Relaxed surfaces of LuNbO4 (C2/c)

Miller indices refer to the conventional cell with roughly a = 7.0 Å, b = 10.8 Å, c = 5.1 Å, beta = 132.2°. A slab's termination, or an adsorbate's site, needn't be the most stable one. Unless it was free, the lattice is the bulk crystal's, which may come from another functional.

A (010) slab with H added as an adsorbate (1 H, 4 Lu, 4 Nb and 16 O atoms, net moment 1 μB), relaxed in r2SCAN with the first 8 atoms held:
25
Lattice="5.0537 0 0 -0.3448 5.1983 0 0 0 25.2484" pbc="T T F"
O 4.831 1.108 6.371
O 2.402 4.094 6.372
Nb 3.789 0.002 7.384
Lu 1.09 2.601 7.368
O 2.559 1.247 8.222
O 4.675 3.957 8.222
O 0.096 1.338 9.055
O 2.085 3.866 9.056
Nb 0.911 5.194 9.795
Lu 3.603 2.598 10.089
O 2.47 0.849 10.915
O 4.716 4.363 10.881
O 2.301 3.433 11.824
O 4.907 1.787 11.941
Lu 3.404 5.171 12.613
Nb 1.073 2.673 13.037
O 0.008 4.163 13.63
O 2.47 1.403 13.774
O 2.439 3.943 14.484
O 0.133 1.719 14.717
Lu 1.333 0.071 15.336
Nb 3.483 2.512 15.347
O 2.745 1.306 16.502
O 4.633 3.956 16.471
H 4.136 4.386 17.177

A (010) slab with H added as an adsorbate (1 H, 4 Lu, 4 Nb and 16 O atoms, net moment 1 μB), relaxed in r2SCAN with the first 8 atoms held:
25
Lattice="5.0537 0 0 -0.3448 5.1983 0 0 0 25.2484" pbc="T T F"
O 4.831 1.108 6.371
O 2.402 4.094 6.372
Nb 3.789 0.002 7.384
Lu 1.09 2.601 7.368
O 2.559 1.247 8.222
O 4.675 3.957 8.222
O 0.096 1.338 9.055
O 2.085 3.866 9.056
Nb 0.91 5.194 9.796
Lu 3.602 2.597 10.089
O 2.471 0.849 10.915
O 4.714 4.364 10.882
O 2.301 3.434 11.826
O 4.906 1.788 11.943
Lu 3.401 5.171 12.614
Nb 1.072 2.674 13.039
O 0.007 4.162 13.632
O 2.466 1.401 13.775
O 2.434 3.939 14.482
O 0.133 1.722 14.721
Lu 1.329 0.07 15.337
Nb 3.48 2.51 15.346
O 2.749 1.299 16.498
O 4.613 3.966 16.471
H 4.071 4.437 17.114

A (010) slab (4 Lu, 4 Nb and 16 O atoms), relaxed in r2SCAN with the first 8 atoms held:
24
Lattice="5.0537 0 0 -0.3448 5.1983 0 0 0 25.2484" pbc="T T F"
O 4.831 1.108 6.371
O 2.402 4.094 6.372
Nb 3.789 0.002 7.384
Lu 1.09 2.601 7.368
O 2.559 1.247 8.222
O 4.675 3.957 8.222
O 0.096 1.338 9.055
O 2.085 3.866 9.056
Nb 1.263 0.003 9.808
Lu 3.617 2.602 10.069
O 2.488 0.857 10.91
O 4.747 4.346 10.91
O 4.92 1.747 11.839
O 2.315 3.457 11.838
Lu 3.79 0.003 12.679
Nb 1.091 2.602 12.942
O 2.258 1.267 13.693
O -0.075 3.939 13.692
O 4.85 1.36 14.529
O 2.387 3.845 14.528
Lu 1.265 0.005 15.38
Nb 3.619 2.603 15.366
O 2.576 1.498 16.379
O 4.659 3.711 16.378
